Crystal record: Mg2AgAuIn2Te6 (P1)

This crystal was built from MgAgGaTe3 (Cm; itself a constructed crystal) by replacing Ga by In, then replacing 50% of the Ag by Au in an ordered pattern.

We optimised the atoms and lattice with plane-wave HSE06 in VASP. For comparison we relaxed it with r2SCAN (VASP).

Computing times, on virtual CPUs of a shared Intel Xeon server
Method | k-points | One run
HSE06 (VASP) | 2×2×2 | 7.8 min on 8 CPUs
r2SCAN (VASP) | 4×4×3 | 4.4 min on 4 CPUs
r2SCAN+D4 (VASP) | 4×4×3 | 11 min on 2 CPUs
TPSSh (VASP) | 2×2×2 | 3.6 min on 8 CPUs
evGW0@r2SCAN (VASP) | 2×2×1 | 24 min on 16 CPUs
One run is the wall time to compute the 12-atom cell from scratch, at fixed geometry with those k-points, plus any analysis of its bands, orbitals and charges, which differs between methods. Semilocal runs correct the energies, forces and stresses of HSE06 (VASP) for a coarse k-mesh, and a single run's time leaves them out.

Spin-orbit coupling is left out of the properties listed below, though the crystal holds Te. The HSE06 k-mesh is coarse, which can put its gap about 0.05 eV off.

Property | Method and value
Band gap (eV) | HSE06 gives 0.94, r2SCAN gives 0.54
Formation energy (eV/atom) | HSE06 gives −0.578, r2SCAN gives −0.557
Volume per atom (Å³) | HSE06 gives 33.74, r2SCAN gives 33.74

In HSE06 the gap is direct in this ordered cell; the valence edge is mainly Te p. The self-consistent evGW0@r2SCAN in the program VASP gives a band gap of 0.89 eV. Local-orbital LDA in the program GPAW disagrees on the band gap, giving 0.00 eV. LDA in the program Quantum ESPRESSO disagrees on the band gap, giving 0.00 eV.

At 0 K, the machine-learned potential MACE-MPA-0+D3(BJ) finds no imaginary vibration at the zone centre.

The crystal is triclinic, P1 (No. 1), with a = 7.898 Å, b = 7.906 Å, c = 7.921 Å, α = 99.6°, β = 99.5°, γ = 119.8°. Its sites are Mg (0.170, 0.837, 0.498), (0.670, 0.333, 0.997); In (0.346, 0.671, 0.989), (0.850, 0.172, 0.491); Au (0.997, 0.989, 0.005); Ag (0.505, 0.500, 0.498); Te (0.966, 0.286, 0.874), (0.465, 0.795, 0.371), (0.635, 0.625, 0.870), (0.136, 0.126, 0.368), (0.293, 0.962, 0.873), (0.801, 0.461, 0.370).